Relaxed structures from a DFT study of the gas-phase reaction Si(OCH3)3(CH2CH2CH3) + cyclo[CH2SiH2CH2SiH2] → Si(OCH3)2(CH2CH2CH3)(CH2SiH2CH2SiH2OCH3); second reactant: a molecular model of a carbosilane ring of two Si, surface modeled: a low-k organosilicate

They can include metastable forms and fragments. Learned potentials proposed many of the starting structures.

A free molecule (8 C, 24 H, 3 O and 3 Si atoms, singlet), relaxed in ωB97X-D3(BJ):
38
pbc="F F F"
C -3.405 -3.143 0.588
H -3.214 -3.737 1.497
H -2.982 -3.698 -0.265
H -4.497 -3.085 0.446
C -2.775 -1.755 0.7
H -3.242 -1.201 1.533
H -3.011 -1.175 -0.21
C -1.254 -1.792 0.9
H -0.773 -2.335 0.067
H -1 -2.363 1.811
Si -0.49 -0.101 1.024
C -0.783 0.939 -0.48
H -0.162 1.848 -0.426
H -1.838 1.258 -0.481
Si -0.41 0.068 -2.084
H -1.349 -1.078 -2.254
H -0.629 0.977 -3.246
C 1.355 -0.561 -2.129
H 1.441 -1.357 -2.887
H 1.608 -0.994 -1.149
Si 2.551 0.776 -2.571
H 3.963 0.435 -2.229
H 2.503 1.07 -4.033
O 2.111 2.133 -1.732
C 2.814 3.351 -1.901
H 3.875 3.246 -1.612
H 2.35 4.115 -1.258
H 2.767 3.699 -2.948
O 1.118 -0.373 1.285
C 2.031 0.689 1.513
H 2.131 1.33 0.621
H 1.712 1.317 2.363
H 3.016 0.256 1.748
O -1.125 0.75 2.291
C -1.102 0.224 3.605
H -1.79 -0.635 3.706
H -0.089 -0.108 3.894
H -1.426 1.01 4.305
